Relaxed structures from a DFT study of an As dangling bond (backed by one As, one Ga and one In) near the interface of Al2O3 on As-terminated In0.5Ga0.5As(001)

They can include metastable forms and reference structures, such as a clean host or a free molecule. Learned potentials proposed many of the starting structures, and made any amorphous part.

A reaction's end (Al58As56Ga24H6In24NO81, net moment 1 μB), relaxed in r2SCAN:
250
Lattice="11.849 0 0 0 11.7451 0 -0.5169 -0.4714 31.2563" pbc="T T T"
As 7.933 2.192 0.219
As 4.134 4.729 0.194
As 0.659 6.273 0.24
As 7.887 7.374 0.174
As 9.727 9.952 0.169
As 1.245 1.016 0.28
As 10.58 4.698 0.293
H 5.252 5.752 0.361
H 11.804 7.591 0.581
As 3.504 9.365 0.656
In 5.861 8.68 1.489
Ga 8.754 0.103 1.589
In -0.018 2.825 1.636
Ga 2.776 11.503 1.622
In 5.73 2.961 1.67
Ga 8.941 5.83 1.768
Ga 2.671 5.774 1.904
In 11.296 9.132 2.124
As 7.412 10.204 3.031
As 4.179 1.326 3.051
As 10.14 1.447 3.152
As 7.388 4.391 3.151
As 4.224 7.243 3.183
As 1.466 4.195 3.311
As 1.451 10.21 3.321
As 10.099 7.241 3.411
Ga 8.717 2.861 4.611
In 5.805 11.648 4.559
In 11.648 -0.051 4.724
Ga 2.897 2.76 4.677
In 5.737 5.746 4.699
Ga 2.84 8.666 4.686
Ga 8.666 8.758 4.703
In 11.751 5.723 4.764
As 7.373 1.36 6.086
As 4.201 10.198 6.095
As 1.472 1.364 6.159
As 4.202 4.231 6.177
As 10.061 4.29 6.152
As 1.482 7.23 6.179
As 7.311 7.268 6.15
As 10.066 10.183 6.167
Ga 8.711 -0.089 7.6
In 5.8 2.776 7.642
In 11.693 2.831 7.614
Ga 2.817 5.724 7.609
Ga 8.701 5.791 7.599
In 5.74 8.734 7.641
In 11.685 8.694 7.625
Ga 2.825 11.615 7.608
As 4.18 1.322 9.108
As 10.091 1.347 9.062
As 1.436 4.3 9.086
As 7.359 4.312 9.085
As 4.159 7.2 9.066
As 10.067 7.231 9.091
As 1.452 10.157 9.084
As 7.362 10.199 9.091
In -0.162 -0.116 10.544
Ga 2.802 2.819 10.535
Ga 8.743 2.833 10.516
Ga 2.79 8.637 10.54
In 5.782 -0.121 10.616
In 5.724 5.747 10.574
In 11.639 5.726 10.559
Ga 8.712 8.725 10.564
As 1.407 1.397 11.994
As 7.389 1.424 12.025
As 1.384 7.19 12.008
As 7.324 7.237 12.009
As 4.198 10.061 11.995
As 10.102 10.181 12.041
As 10.09 4.218 12.051
As 4.144 4.254 12.059
Ga 2.806 -0.149 13.307
Ga 8.668 5.719 13.411
Ga 8.78 -0.01 13.483
Ga 2.684 5.68 13.485
In -0.176 8.665 13.517
In -0.155 2.796 13.607
In 5.804 2.849 13.565
In 5.764 8.643 13.602
As 4.145 1.252 14.797
As 1.44 10.26 14.824
As 4.018 7.117 14.938
As 9.982 7.145 14.878
As 7.43 10.276 14.888
As 1.399 4.253 15.145
As 7.326 4.426 15.063
As 10.138 1.345 15.15
Ga 8.794 8.785 16.323
Ga 2.856 8.86 16.276
In 5.638 -0.201 16.367
Ga 2.782 2.518 16.423
Ga 8.705 2.933 16.472
In 11.529 5.78 16.493
In -0.083 -0.233 16.626
In 5.521 5.718 16.59
As 0.766 7.97 17.504
As 6.59 7.973 17.514
H 8.427 0.326 17.734
As 2.12 0.582 17.809
As 7.321 1.365 17.762
As 4.546 3.514 17.778
As 10.653 9.461 17.939
As 4.676 9.606 17.864
As 9.977 4.496 18.241
H 1.1 7.688 18.956
Al 2.976 3.952 19.451
O 9.573 -0.277 19.744
O 1.372 4.656 19.757
O 6.848 5.887 19.825
Al -0.191 3.72 19.868
Al 6.89 7.83 19.914
O -0.021 1.929 19.984
Al 8.607 5.695 19.965
Al 1.557 1.028 20.115
Al 7.45 1.729 20.193
O 6.91 9.597 20.203
O 4.485 0.349 20.309
O 8.751 7.469 20.397
Al 10.382 1.009 20.505
O 9.125 2.303 20.515
Al 8.299 10.65 20.538
O 3.784 5.158 20.575
Al 5.587 10.808 20.609
Al 4.484 1.964 20.748
O 2.716 2.494 20.675
O 6.086 2.789 20.694
O 7.09 0.154 20.942
Al 5.444 5.735 20.881
Al 2.082 5.836 21.058
O 5.415 7.501 21.085
O 1.14 -0.151 21.322
O 2.582 7.509 21.438
O 11.112 3.865 21.58
O 8.716 4.934 21.588
O 0.339 6.381 21.624
Al 9.822 8.229 21.659
O -0.343 8.883 21.895
O 9.096 9.847 21.896
Al 9.324 3.3 22.003
Al 4.103 8.302 22.013
O 4.691 10.021 22.003
O 10.488 0.678 22.276
O 6.224 5.115 22.402
Al 0.619 10.39 22.428
O 4.403 2.644 22.486
Al 6.169 3.312 22.451
O 1.941 4.738 22.501
Al 1.028 7.82 22.458
O 7.779 2.526 22.629
Al 0.141 4.972 22.644
Al 2.682 3.169 22.704
Al 7.916 5.876 22.909
O 9.266 7.143 22.981
O 1.875 9.355 23.094
O 1.21 2.384 23.293
Al 9.713 10.803 23.255
Al 11.388 1.767 23.358
Al 4.773 10.958 23.566
O 5.88 0.728 23.734
O 10.081 2.94 23.651
O 4.071 7.701 23.716
O 11.382 10.734 23.886
O 8.451 0 24.017
Al 7.465 1.462 24.015
O 3.517 0.499 24.085
O 7.077 7.032 24.223
O 1.186 7.219 24.159
O 6.111 3.134 24.3
O 11.392 5.124 24.332
Al 4.62 1.926 24.4
O 8.308 4.826 24.368
O 6.106 9.985 24.36
O 9.015 9.425 24.539
O 3.208 3.295 24.578
Al 8.786 7.703 24.61
Al 2.549 8.527 24.591
Al 5.379 7.181 24.766
O 3.736 9.953 24.846
Al 9.927 4.208 24.889
Al 7.675 10.442 24.978
O -0.052 1.39 25.052
Al 6.666 4.624 25.079
Al 1.502 2.397 25.172
O 5.105 5.472 25.228
Al 0.813 5.923 25.397
Al -0.176 -0.3 25.504
Al 2.986 -0.297 25.642
O 7.893 1.628 25.816
Al 3.604 4.612 25.765
O 9.57 6.984 25.946
O 1.352 10.737 25.944
O 2.51 5.925 25.96
Al 5.271 9.848 25.985
O 2.442 1.323 26.237
O 4.933 1.943 26.223
O 1.006 3.786 26.153
O 5.292 8.086 26.289
O 2.201 8.43 26.347
O 9.85 3.388 26.441
O 10.332 -0.001 26.618
O 7.03 10.268 26.603
Al 9.511 1.59 26.676
Al 6.544 2.321 26.726
O 6.805 4.08 26.72
O 4.361 11.118 26.87
O 0.276 6.594 27.049
Al 10.567 7.584 27.212
O 11.175 9.236 27.284
O 3.538 3.848 27.399
Al 1.144 9.583 27.37
Al 3.511 2.037 27.475
Al 2.222 6.995 27.482
Al 1.132 3.658 27.917
Al 5.236 7.621 28.021
Al 9.694 3.708 28.292
Al 6.767 4.831 28.313
O 3.871 6.533 28.257
O 6.614 6.568 28.308
Al 7.602 10.072 28.28
Al 10.607 10.692 28.293
O 6.854 2.048 28.401
O 9.348 1.965 28.429
O 8.315 8.52 28.424
O 0.519 11.134 28.38
O 1.845 2.14 28.542
O 11.37 4.144 28.559
O 1.759 5.257 28.643
Al 4.719 11.253 28.631
O 8.473 4.919 28.709
O 1.788 8.431 28.69
O 8.916 11.208 28.652
O 10.28 6.819 28.803
O 4.714 9.145 28.76
O 4.414 1.371 28.881
Al 3.644 4.88 28.937
Al -0.04 5.83 28.984
O 6.462 11.219 29.048
Al 8.392 6.875 29.052
Al 7.949 0.862 29.208
O 5.412 4.123 29.192
O 2.995 11.029 29.208
Al 1.602 0.481 29.304
Al 3.095 9.265 29.595
Al 5.638 2.382 29.679
H 11.255 9.061 30.128
N 10.697 9.916 30.158
H 11.294 10.592 30.688

A reaction's end (Al58As56Ga24H6In24NO81, net moment 1 μB), relaxed in r2SCAN:
250
Lattice="11.849 0 0 0 11.7451 0 -0.5169 -0.4714 31.2563" pbc="T T T"
As 1.062 0.914 0.197
As 4.086 4.723 0.192
As 7.892 2.122 0.259
As 7.989 7.667 0.278
As 10.577 4.835 0.384
H 5.188 5.748 0.421
As 0.581 6.529 0.491
As 3.393 9.337 0.6
As 9.32 9.654 0.774
In 11.737 2.787 1.575
In 5.69 8.672 1.566
Ga 2.621 11.455 1.594
In 5.641 2.947 1.684
Ga 8.39 0.06 1.768
Ga 2.546 5.72 1.882
Ga 8.915 5.887 1.869
In 11.505 8.611 1.923
As 4.064 1.283 3.024
As 10.033 1.371 3.104
As 7.314 4.385 3.138
As 4.106 7.167 3.195
As 7.188 10.136 3.214
As 1.374 4.113 3.304
As 1.312 10.118 3.264
As 10.041 7.213 3.552
Ga 8.64 2.814 4.589
Ga 2.8 2.705 4.679
In 5.657 5.709 4.708
Ga 2.729 8.634 4.662
In 11.54 11.605 4.668
In 5.604 11.658 4.667
In 11.678 5.617 4.802
Ga 8.594 8.726 4.793
As 1.373 1.278 6.13
As 7.286 1.341 6.093
As 4.065 10.129 6.142
As 4.118 4.184 6.172
As 9.974 4.203 6.176
As 1.403 7.177 6.176
As 7.226 7.211 6.185
As 9.994 10.164 6.206
Ga 8.63 -0.108 7.616
In 11.633 2.756 7.614
Ga 2.749 5.687 7.609
Ga 8.627 5.733 7.614
In 11.62 8.645 7.63
Ga 2.714 11.572 7.631
In 5.722 2.756 7.656
In 5.659 8.692 7.662
As 4.104 1.281 9.104
As 10.023 1.308 9.081
As 1.369 4.252 9.075
As 7.289 4.272 9.107
As 4.086 7.155 9.08
As 10 7.184 9.092
As 1.369 10.109 9.109
As 7.29 10.166 9.095
Ga 2.745 2.787 10.534
Ga 8.689 2.802 10.528
In 11.621 -0.151 10.563
In 5.718 -0.147 10.619
In 5.666 5.721 10.589
In 11.589 5.689 10.554
Ga 2.729 8.6 10.553
Ga 8.652 8.69 10.562
As 1.358 1.365 11.995
As 7.337 1.391 12.026
As 1.331 7.15 12.014
As 7.272 7.209 12.015
As 4.146 10.028 11.998
As 10.043 10.142 12.047
As 4.093 4.218 12.061
As 10.046 4.187 12.053
Ga 2.765 -0.173 13.309
Ga 8.632 5.694 13.406
Ga 8.736 -0.035 13.484
Ga 2.647 5.651 13.488
In -0.216 8.642 13.516
In -0.188 2.775 13.609
In 5.77 2.828 13.566
In 5.722 8.625 13.608
As 4.118 1.227 14.792
As 1.404 10.236 14.823
As 3.983 7.092 14.939
As 9.945 7.122 14.871
As 7.391 10.259 14.891
As 10.11 1.319 15.146
As 1.372 4.228 15.145
As 7.301 4.403 15.06
Ga 2.833 8.845 16.275
Ga 8.76 8.763 16.311
In 5.608 -0.216 16.378
Ga 2.771 2.502 16.42
Ga 8.688 2.912 16.466
In 11.512 5.772 16.477
In -0.103 -0.246 16.631
In 5.504 5.704 16.583
As 0.737 7.958 17.501
As 6.569 7.959 17.506
H 8.419 0.303 17.726
As 2.117 0.561 17.795
As 7.316 1.345 17.768
As 4.563 3.49 17.753
As 10.621 9.445 17.923
As 4.65 9.584 17.865
As 9.991 4.493 18.235
H 1.054 7.661 18.953
Al 3.027 3.958 19.441
O 9.639 -0.236 19.728
O 1.428 4.674 19.74
Al -0.145 3.755 19.846
O 6.901 5.901 19.812
Al 6.943 7.854 19.897
O 0.025 1.97 19.964
Al 8.655 5.713 19.963
Al 1.595 1.062 20.094
Al 7.497 1.749 20.193
O 6.971 9.632 20.159
O 4.563 0.372 20.3
O 8.797 7.491 20.392
Al 10.433 1.053 20.497
O 9.165 2.338 20.511
Al 8.369 10.675 20.508
O 3.847 5.173 20.551
Al 5.669 10.841 20.62
O 2.768 2.503 20.655
O 6.135 2.808 20.7
Al 4.532 1.983 20.754
Al 5.502 5.759 20.871
O 7.167 0.174 20.958
Al 2.156 5.854 21.034
O 5.485 7.528 21.074
O 1.17 -0.104 21.304
O 2.667 7.531 21.397
O 11.162 3.896 21.561
O 8.769 4.966 21.591
O 0.416 6.41 21.586
Al 9.879 8.254 21.649
O -0.278 8.911 21.855
O 9.154 9.875 21.875
Al 9.376 3.331 22.002
Al 4.175 8.337 21.995
O 4.783 10.052 22.006
O 10.525 0.731 22.27
O 6.275 5.144 22.396
Al 1.114 7.868 22.385
Al 0.676 10.422 22.399
O 4.449 2.678 22.487
Al 6.22 3.343 22.453
O 2.002 4.761 22.485
O 7.836 2.564 22.64
Al 0.202 5.003 22.607
Al 2.732 3.195 22.736
Al 7.966 5.909 22.909
O 9.327 7.173 22.979
O 1.97 9.408 23.024
Al 9.761 10.842 23.229
O 1.259 2.411 23.314
Al 11.436 1.802 23.361
Al 4.855 10.996 23.567
O 5.942 0.771 23.734
O 10.145 2.992 23.655
O 4.145 7.734 23.697
O 11.431 10.752 23.843
O 8.522 0.042 24.03
Al 7.525 1.499 24.021
O 3.586 0.538 24.084
O 1.283 7.294 24.079
O 7.13 7.068 24.211
O 6.161 3.172 24.305
O -0.38 5.176 24.297
Al 4.68 1.963 24.412
O 8.364 4.863 24.374
O 6.194 10.037 24.372
Al 2.631 8.586 24.543
O 9.084 9.453 24.52
O 3.258 3.314 24.596
Al 8.839 7.733 24.609
Al 5.435 7.203 24.765
O 3.826 9.989 24.822
Al 10 4.27 24.887
Al 7.765 10.475 24.994
O -0.02 1.394 25.051
Al 6.729 4.648 25.095
Al 1.536 2.398 25.204
O 5.167 5.498 25.244
Al 0.887 6.039 25.293
Al -0.13 -0.306 25.468
Al 3.064 -0.271 25.626
O 7.936 1.667 25.827
Al 3.662 4.629 25.776
O 1.428 10.738 25.832
O 2.549 5.92 25.916
O 9.576 6.999 25.967
Al 5.355 9.869 25.983
O 4.979 1.994 26.242
O 1.017 3.741 26.2
O 2.494 1.322 26.258
O 5.365 8.108 26.294
O 2.32 8.449 26.303
O 9.903 3.441 26.441
O 10.346 0.011 26.567
O 7.13 10.266 26.619
Al 9.569 1.631 26.65
O 6.857 4.112 26.743
Al 6.592 2.348 26.759
O 0.364 6.688 26.866
O 4.436 11.133 26.864
O 11.247 9.262 27.111
Al 10.689 7.565 27.163
Al 1.216 9.596 27.256
O 3.564 3.892 27.425
Al 2.2 7.001 27.443
Al 3.535 2.078 27.496
Al 1.129 3.703 27.947
Al 5.25 7.643 28.027
O 3.874 6.556 28.244
Al 10.696 10.71 28.153
O 0.597 11.193 28.234
Al 9.722 3.741 28.279
Al 6.79 4.864 28.335
Al 7.692 10.091 28.301
O 9.392 1.989 28.406
O 6.913 2.082 28.439
O 6.639 6.604 28.375
O 8.395 8.544 28.502
O 1.886 2.186 28.57
O 1.794 8.485 28.628
Al 4.771 11.27 28.629
O -0.468 4.149 28.661
O 8.505 4.958 28.736
O 1.719 5.327 28.685
O 9.03 11.203 28.707
O 10.389 6.822 28.784
O 4.74 9.172 28.766
O 4.462 1.389 28.874
Al 3.652 4.918 28.958
O 6.533 11.239 29.029
Al 8.459 6.887 29.051
Al 8.019 0.868 29.216
O 5.446 4.151 29.225
O 3.036 11.069 29.209
Al 1.616 0.502 29.272
Al -0.054 5.772 29.318
Al 3.103 9.297 29.559
Al 5.667 2.398 29.695
H -0.046 9.067 29.749
N 10.972 9.655 29.797
H 10.18 9.06 30.022
H 11.132 10.309 30.58

A reaction's end (Al58As56Ga24H6In24NO81, net moment 1 μB), relaxed in r2SCAN:
250
Lattice="11.849 0 0 0 11.7451 0 -0.5169 -0.4714 31.2563" pbc="T T T"
As 7.943 2.205 0.207
As 4.129 4.73 0.198
As 7.948 7.456 0.19
As 9.741 9.902 0.249
H 0.17 0.218 0.295
As 1.351 1.162 0.348
As 10.679 4.906 0.38
H 5.271 5.726 0.357
As 0.67 6.616 0.5
As 3.511 9.366 0.626
In 5.876 8.682 1.471
Ga 8.745 0.117 1.573
In 5.742 2.96 1.663
Ga 2.804 11.423 1.734
In 11.753 2.974 1.755
Ga 8.927 5.889 1.815
Ga 2.653 5.821 1.873
In 11.499 8.717 1.866
As 7.419 10.214 3.019
As 4.183 1.328 3.055
As 7.385 4.397 3.149
As 10.132 1.442 3.154
As 4.242 7.248 3.167
As 1.52 4.235 3.348
As 1.367 10.124 3.272
As 10.084 7.261 3.467
Ga 8.715 2.874 4.618
In 5.814 11.639 4.56
Ga 2.897 2.75 4.702
In 5.741 5.761 4.698
Ga 2.847 8.679 4.652
Ga 8.674 8.791 4.71
In 11.648 11.654 4.687
In 11.742 5.731 4.781
As 1.461 1.335 6.14
As 7.372 1.367 6.084
As 7.318 7.28 6.148
As 4.198 10.198 6.086
As 4.211 4.237 6.176
As 10.066 4.284 6.164
As 1.495 7.243 6.167
As 10.067 10.201 6.178
Ga 8.711 -0.077 7.606
In 5.805 2.786 7.645
In 11.7 2.813 7.607
Ga 2.818 5.731 7.601
Ga 8.702 5.8 7.597
In 5.737 8.733 7.635
In 11.694 8.698 7.618
Ga 2.827 11.614 7.603
As 4.182 1.324 9.1
As 10.093 1.35 9.068
As 1.437 4.297 9.071
As 7.365 4.318 9.086
As 4.16 7.201 9.064
As 10.074 7.236 9.085
As 1.457 10.16 9.084
As 7.36 10.201 9.084
In -0.159 -0.116 10.545
Ga 2.805 2.822 10.527
Ga 8.747 2.839 10.517
In 11.644 5.725 10.548
Ga 2.792 8.638 10.537
In 5.784 -0.118 10.611
In 5.727 5.751 10.572
Ga 8.716 8.729 10.557
As 1.411 1.401 11.99
As 7.391 1.426 12.02
As 10.096 4.223 12.048
As 1.386 7.189 12.001
As 7.328 7.24 12.004
As 4.202 10.063 11.99
As 10.104 10.181 12.038
As 4.146 4.255 12.053
Ga 2.81 -0.147 13.301
Ga 8.672 5.721 13.406
Ga 8.782 -0.007 13.479
Ga 2.688 5.682 13.479
In -0.172 8.664 13.511
In -0.151 2.798 13.603
In 5.808 2.851 13.56
In 5.769 8.647 13.597
As 4.151 1.252 14.791
As 1.444 10.261 14.817
As 4.023 7.119 14.931
As 9.985 7.147 14.874
As 7.433 10.279 14.885
As 10.141 1.347 15.146
As 1.404 4.255 15.139
As 7.33 4.427 15.057
Ga 8.799 8.788 16.318
Ga 2.861 8.861 16.27
In 5.643 -0.2 16.366
Ga 2.79 2.522 16.414
Ga 8.707 2.934 16.468
In 11.534 5.782 16.487
In -0.079 -0.231 16.619
In 5.524 5.72 16.583
As 0.77 7.972 17.496
As 6.596 7.972 17.509
H 8.434 0.328 17.737
As 2.125 0.585 17.799
As 7.326 1.365 17.764
As 4.559 3.513 17.766
As 10.658 9.463 17.933
As 4.681 9.604 17.86
As 9.981 4.496 18.232
H 1.104 7.689 18.948
Al 2.989 3.936 19.442
O 9.584 -0.286 19.749
O 1.385 4.644 19.742
O 6.858 5.88 19.816
Al -0.185 3.716 19.851
Al 6.9 7.826 19.908
O -0.022 1.926 19.974
Al 8.615 5.691 19.962
Al 1.558 1.03 20.104
Al 7.45 1.725 20.197
O 6.918 9.595 20.198
O 4.493 0.342 20.315
O 8.757 7.463 20.4
Al 10.388 1.004 20.509
O 9.126 2.296 20.519
Al 8.307 10.645 20.54
O 3.797 5.149 20.564
Al 5.6 10.805 20.614
O 2.721 2.484 20.669
O 6.082 2.779 20.705
Al 4.482 1.953 20.767
O 7.1 0.149 20.948
Al 5.455 5.728 20.873
Al 2.101 5.828 21.038
O 5.431 7.496 21.079
O 1.131 -0.144 21.311
O 2.606 7.508 21.405
O 11.113 3.866 21.56
O 8.721 4.933 21.586
O 0.358 6.384 21.586
Al 9.824 8.223 21.666
O -0.338 8.885 21.873
O 9.094 9.838 21.903
Al 9.327 3.299 22.001
Al 4.12 8.302 22.001
O 4.71 10.02 22.009
O 10.488 0.671 22.282
O 6.228 5.111 22.398
Al 1.054 7.836 22.4
Al 0.616 10.395 22.416
O 4.397 2.645 22.498
Al 6.17 3.309 22.459
O 1.944 4.733 22.486
O 7.783 2.524 22.636
Al 0.146 4.977 22.608
Al 2.676 3.166 22.727
Al 7.92 5.872 22.909
O 9.268 7.141 22.993
O 1.896 9.373 23.056
O 1.206 2.376 23.31
Al 9.709 10.79 23.262
Al 11.387 1.761 23.364
O 10.093 2.946 23.646
Al 4.776 10.961 23.574
O 5.876 0.734 23.739
O 4.082 7.702 23.702
O 11.381 10.71 23.883
O 8.452 -0.01 24.031
Al 7.467 1.454 24.016
O 3.515 0.504 24.101
O 1.223 7.239 24.087
O 7.072 7.014 24.23
O 6.11 3.138 24.308
O 11.407 5.135 24.295
Al 4.616 1.932 24.409
O 8.317 4.82 24.363
O 6.11 9.996 24.376
O 3.196 3.286 24.594
Al 8.78 7.685 24.632
Al 2.561 8.533 24.563
O 9.014 9.408 24.552
Al 5.372 7.168 24.766
O 3.735 9.956 24.843
Al 9.946 4.221 24.881
Al 7.683 10.431 25.001
O -0.07 1.365 25.056
Al 6.676 4.63 25.081
Al 1.484 2.378 25.198
O 5.103 5.461 25.24
Al 0.827 5.982 25.309
Al -0.196 -0.324 25.503
Al 2.985 -0.302 25.652
O 7.887 1.627 25.816
Al 3.601 4.6 25.777
O 2.498 5.899 25.926
O 9.526 6.948 25.983
Al 5.271 9.84 25.991
O 1.34 10.743 25.966
O 4.916 1.975 26.238
O 0.964 3.733 26.186
O 2.433 1.308 26.266
O 5.282 8.077 26.285
O 2.212 8.424 26.32
O 9.857 3.39 26.431
O 10.303 -0.028 26.611
O 7.033 10.241 26.625
Al 9.51 1.581 26.665
Al 6.539 2.328 26.724
O 6.818 4.085 26.724
O 0.302 6.642 26.881
O 4.369 11.123 26.866
Al 10.624 7.506 27.194
O 11.159 9.205 27.24
Al 1.122 9.544 27.337
O 3.484 3.86 27.428
Al 3.49 2.052 27.492
Al 2.138 6.968 27.458
Al 1.085 3.686 27.936
Al 5.192 7.607 28.012
O 3.819 6.526 28.244
Al 9.676 3.714 28.256
Al 6.75 4.839 28.316
O 6.588 6.574 28.317
Al 7.589 10.055 28.309
Al 10.566 10.632 28.273
O 6.834 2.035 28.397
O 9.328 1.969 28.412
O 0.454 11.117 28.417
O 8.326 8.513 28.467
O 1.809 2.147 28.571
O 11.333 4.122 28.646
Al 4.706 11.254 28.628
O 8.463 4.924 28.716
O 1.673 5.288 28.699
O 1.758 8.434 28.664
O 4.686 9.143 28.744
O 8.906 11.198 28.674
O 10.337 6.792 28.827
O 4.391 1.371 28.894
Al 3.607 4.892 28.96
Al 8.386 6.861 29.055
O 6.445 11.21 29.058
Al 1.568 0.47 29.242
Al 7.937 0.859 29.202
O 5.396 4.121 29.183
O 2.962 11.036 29.182
Al -0.103 5.727 29.359
Al 3.064 9.263 29.561
Al 5.627 2.386 29.678
H 10.69 8.634 29.766
N 10.625 9.622 30.027
H -0.336 9.814 30.484
